Relaxed surfaces of N4Hf3 (I-43d)

Miller indices refer to the conventional cell with roughly a = 6.7 Å. A slab's termination, or an adsorbate's site, needn't be the most stable one. Unless it was free, the lattice is the bulk crystal's, which may come from another functional.

A (100) slab (24 Hf and 32 N atoms), relaxed in r2SCAN with the first 21 atoms held:
56
Lattice="6.7077 0 0 0 6.7077 0 0 0 28.4155" pbc="T T F"
Hf 0.838 0 12.096
Hf 5.869 3.354 12.096
N 1.242 4.596 12.531
N 5.466 5.466 12.531
Hf 3.354 5.031 12.934
N 2.919 0.435 13.337
N 3.789 2.919 13.337
Hf 5.031 0.838 13.772
Hf 1.677 2.515 13.772
N 0.435 0.435 14.208
N 6.272 2.919 14.208
Hf 0 5.031 14.611
N 2.112 4.596 15.014
N 4.596 5.466 15.014
Hf 2.515 0 15.449
Hf 4.192 3.354 15.449
N 4.596 1.242 15.885
N 2.112 2.112 15.885
Hf 0 1.677 16.288
N 6.272 3.789 16.691
N 0.435 6.272 16.691
N 5.833 2.703 7.708
Hf 6.523 4.5 8.056
N 1.956 4.664 8.373
N 4.603 5.208 8.395
Hf 3.818 3.156 8.596
Hf 2.621 6.647 8.874
N 1.993 1.982 9.079
N 4.417 1.075 9.36
Hf 6.531 1.719 9.43
N 0.378 6.374 9.929
N 6.388 3.757 10.084
Hf 5.069 5.817 10.321
Hf 1.704 4.157 10.435
N 3.809 3.656 10.754
N 2.86 6.161 10.908
Hf 3.379 1.62 11.269
N 1.299 2.085 11.748
N 5.473 1.272 11.766
Hf 1.658 4.212 17.05
Hf 5.042 5.831 17.051
N 3.777 3.831 17.55
N 2.932 6.238 17.557
Hf 3.365 1.681 17.768
N 5.429 1.275 18.336
N 1.294 2.066 18.334
Hf 0.718 6.634 18.915
Hf 6.012 3.414 18.983
N 1.281 4.503 19.343
Hf 3.355 5.024 19.419
N 5.441 5.565 19.37
N 2.722 0.378 20.101
N 3.975 2.969 20.079
Hf 4.85 1.004 20.291
Hf 1.874 2.334 20.291
N 6.67 1.794 20.728

A (110) slab (36 Hf and 48 N atoms), relaxed in r2SCAN:
84
Lattice="6.7077 0 0 0 9.4862 0 0 0 29.2293" pbc="T T F"
Hf 4.27 1.465 7.679
N 6.189 2.18 8.047
N 3.144 6.998 8.016
Hf 5.149 7.316 8.238
N 2.102 0.761 8.408
Hf 1.491 2.785 8.458
N 3.626 3.066 8.683
N 5.341 5.384 8.724
N 0.407 7.915 8.69
N 4.635 9.44 8.902
Hf 6.703 0.398 9.301
N 1.134 4.624 9.343
Hf 3.158 5.359 9.27
Hf 2.557 8.388 9.359
Hf 5.668 3.655 9.708
Hf 0.135 6.455 10.333
N 4.748 7.138 10.435
N 1.245 2.274 10.463
Hf 3.373 1.758 10.633
N 2.195 6.516 10.91
N 5.419 1.683 11.066
N 3.749 4.101 11.06
N 0.373 8.89 11.121
N 2.928 9.4 11.422
N 6.227 4.723 11.613
Hf 1.608 4.093 11.656
Hf 4.996 8.821 11.744
Hf 4.259 5.879 12.131
Hf 0.784 1.157 12.251
Hf 1.743 7.773 12.593
N 2.943 2.316 12.819
Hf 5.062 2.964 12.837
N 6.364 7.104 12.828
N 3.801 7.73 13.344
N 0.444 2.997 13.414
N 2.116 5.338 13.389
N 5.484 0.596 13.495
N 4.602 4.743 14.019
Hf 0.025 5.365 14.011
N 1.31 9.479 13.962
Hf 3.365 0.591 14.171
Hf 2.543 3.557 14.615
Hf 6.065 8.3 14.615
Hf 3.365 6.524 15.058
Hf 0.025 1.749 15.218
N 4.602 2.372 15.211
N 1.31 7.122 15.267
N 5.484 6.518 15.735
N 2.116 1.776 15.84
N 0.444 4.118 15.815
N 3.801 8.871 15.885
N 6.364 0.01 16.401
Hf 5.062 4.151 16.392
N 2.943 4.799 16.411
Hf 1.743 8.828 16.636
Hf 0.784 5.957 16.978
Hf 4.259 1.235 17.098
Hf 4.996 7.78 17.485
N 6.227 2.392 17.616
Hf 1.608 3.021 17.574
N 2.928 7.201 17.808
N 0.373 7.71 18.108
N 3.749 3.014 18.169
N 5.419 5.432 18.163
N 2.195 0.599 18.32
Hf 3.373 5.357 18.597
N 1.245 4.841 18.766
N 4.748 9.462 18.795
Hf 0.135 0.66 18.897
Hf 5.668 3.46 19.522
N 1.134 2.491 19.886
Hf 6.703 6.717 19.929
Hf 2.557 8.213 19.871
Hf 3.158 1.756 19.959
N 4.635 7.161 20.328
N 5.341 1.731 20.506
N 3.626 4.049 20.546
N 0.407 8.686 20.539
Hf 1.491 4.33 20.771
N 2.102 6.353 20.821
Hf 5.149 9.284 20.992
N 3.144 0.117 21.214
N 6.189 4.934 21.183
Hf 4.27 5.649 21.551

A (100) slab (24 Hf and 32 N atoms), relaxed in r2SCAN with the first 21 atoms held:
56
Lattice="6.7077 0 0 0 6.7077 0 0 0 28.0123" pbc="T T F"
Hf 2.515 0 11.692
Hf 4.192 3.354 11.692
N 4.596 1.242 12.128
N 2.112 2.112 12.128
Hf 0 1.677 12.531
N 6.272 3.789 12.934
N 0.435 6.272 12.934
Hf 1.677 4.192 13.369
Hf 5.031 5.869 13.369
N 3.789 3.789 13.805
N 2.919 6.272 13.805
Hf 3.354 1.677 14.208
N 5.466 1.242 14.611
N 1.242 2.112 14.611
Hf 0.838 0 15.046
Hf 5.869 3.354 15.046
N 1.242 4.596 15.481
N 5.466 5.466 15.481
Hf 3.354 5.031 15.885
N 2.919 0.435 16.288
N 3.789 2.919 16.288
Hf 3.354 1.677 7.731
N 5.42 1.352 7.951
N 1.288 2.002 7.951
Hf 6.18 3.364 8.321
Hf 0.528 6.698 8.321
N 1.267 4.661 8.736
N 5.441 5.401 8.736
Hf 3.354 5.031 9.228
N 2.99 0.437 9.547
N 3.717 2.917 9.547
Hf 5.016 0.873 10.011
Hf 1.692 2.481 10.011
N 0.47 0.415 10.397
N 6.238 2.939 10.397
Hf 0 5.031 10.832
N 2.117 4.604 11.255
N 4.59 5.457 11.255
Hf 5.003 0.867 16.683
Hf 1.705 2.487 16.683
N 0.4 0.457 17.105
N 6.308 2.897 17.105
Hf 0 5.031 17.447
N 2.087 4.654 17.971
N 4.621 5.408 17.971
Hf 2.64 0.096 18.578
Hf 4.068 3.258 18.578
N 4.643 1.183 18.863
N 2.064 2.171 18.863
Hf 0 1.677 19.019
N 6.208 3.725 19.632
N 0.5 6.337 19.632
Hf 1.53 4.396 19.934
Hf 5.177 5.665 19.934
N 3.586 4.325 20.45
N 3.122 5.737 20.45

A (321) slab (36 Hf and 48 N atoms), relaxed in r2SCAN with the first 29 atoms held:
84
Lattice="5.8091 0 0 -1.9364 14.4904 0 0 0 26.687" pbc="T T F"
Hf 1.452 13.585 11.542
Hf 0.484 1.423 11.99
N 1.685 3.259 11.982
N -0.251 12.286 12.016
Hf -0.484 4.399 12.214
Hf 0.484 8.021 12.214
N -1.182 9.833 12.214
N 1.722 9.833 12.214
Hf 2.42 5.563 12.439
N 4.59 6.708 12.645
N 3.621 13.953 12.645
N 2.653 0.672 12.878
N 4.59 2.453 12.912
Hf 3.389 11.515 12.887
Hf 3.389 8.41 13.335
N 1.685 7.111 13.809
Hf 0.484 10.738 13.783
N 1.685 12.574 13.775
Hf 2.42 2.846 14.007
N 0.754 4.658 14.007
N 3.658 4.658 14.007
Hf -0.484 13.714 14.007
Hf 4.357 0.388 14.231
N 0.717 1.533 14.438
N -0.251 8.778 14.438
Hf -0.484 6.34 14.679
N 2.653 9.987 14.671
N -1.219 11.768 14.705
Hf 5.325 3.234 15.128
N 4.859 1.991 7.739
N 3.516 13.607 8.355
Hf 3.836 0.286 8.633
Hf 4.311 3.805 8.551
N -0.218 5.5 8.617
N 2.703 6.076 8.726
Hf 2.618 11.737 8.701
Hf 0.669 1.668 8.94
N 2.431 2.819 8.964
N 1.884 9.715 9.047
Hf 1.408 7.631 9.273
N -1.287 11.052 9.367
N 0.877 12.799 9.377
Hf 1.423 4.655 9.586
Hf 4.342 6.476 10.054
N -0.269 3.06 10.177
N -0.382 8.374 10.166
Hf -1.236 13.194 10.195
N 1.761 0.575 10.414
Hf 0.426 10.672 10.442
N 4.617 0.608 10.456
Hf 3.46 9.579 10.509
N 3.62 4.644 10.896
N 2.751 11.908 10.881
Hf 3.327 2.32 11.049
N 2.604 7.648 11.052
N 0.712 5.855 11.171
N 3.695 1.957 15.53
Hf 2.379 5.472 15.535
N 3.606 7.331 15.659
Hf 1.482 8.493 15.733
Hf 2.6 12.033 15.665
N 0.62 13.95 15.913
N 1.634 3.469 16.172
N 3.581 13.932 16.239
Hf 4.394 9.355 16.334
N 0.784 6.55 16.403
N 0.81 10.697 16.364
N 4.633 4.782 16.488
Hf 1.084 1.228 16.606
Hf -0.411 12.354 16.891
Hf 3.396 3.123 17.445
N 3.653 11.157 17.36
Hf 1.842 14.476 17.5
N 5.372 2.326 17.611
Hf 4.162 6.564 17.717
N -0.26 8.471 17.736
Hf 0.471 4.308 17.817
N 2.62 8.573 17.793
N 2.485 1.428 18.129
N 2.461 5.317 18.058
Hf 1.892 10.575 18.132
N 1.181 12.617 18.247
Hf 1.159 7.135 18.408
N -0.28 5.784 19.029

A (211) slab (24 Hf and 32 N atoms), relaxed in r2SCAN with the first 22 atoms held:
56
Lattice="5.8091 0 0 0 9.4862 0 0 0 25.6507" pbc="T T F"
Hf 0.484 0.593 10.936
Hf 3.389 4.15 10.936
N 1.685 5.359 11.608
Hf 5.325 6.522 11.621
Hf 2.42 7.708 11.621
N 4.59 8.871 11.608
Hf 3.389 1.186 11.963
Hf 0.484 3.557 11.963
N 1.685 0 12.674
N 4.59 4.743 12.674
N 5.558 1.756 12.977
N 2.653 2.987 12.977
N 0.754 7.115 13.332
N 3.658 7.115 13.332
Hf 2.42 5.336 13.675
Hf 5.325 8.893 13.675
N 3.621 0.616 14.346
N 0.717 4.127 14.346
Hf 1.452 1.779 14.359
Hf 4.357 2.964 14.359
Hf 5.325 5.929 14.701
Hf 2.42 8.3 14.701
N 2.376 1.461 7.676
N 5.28 3.282 7.676
N 5.773 6.798 7.967
N 2.868 7.431 7.967
Hf 4.604 5.103 8.257
Hf 1.7 9.126 8.257
Hf 4.15 1.874 8.636
Hf 1.245 2.869 8.636
N 5.618 0.439 8.829
N 2.713 4.304 8.829
Hf 1.626 6.188 9.087
Hf 4.53 8.041 9.087
N 5.522 4.763 10.088
N 2.617 9.466 10.088
N 3.639 6.529 10.36
N 0.734 7.7 10.36
N 4.587 2.332 10.676
N 1.682 2.411 10.676
N 0.731 0.059 15.454
N 3.636 4.684 15.454
N 1.702 6.458 15.748
N 4.607 7.771 15.748
Hf 4.226 0.459 16.516
N 2.704 2.304 16.526
N 5.609 2.439 16.526
Hf 1.321 4.284 16.516
Hf 3.324 6.63 17.086
Hf 0.42 7.599 17.086
N 5.413 5.545 17.232
N 2.508 8.684 17.232
Hf 1.222 0.931 17.308
Hf 4.126 3.813 17.308
N 2.597 4.954 18.049
N 5.501 9.275 18.049
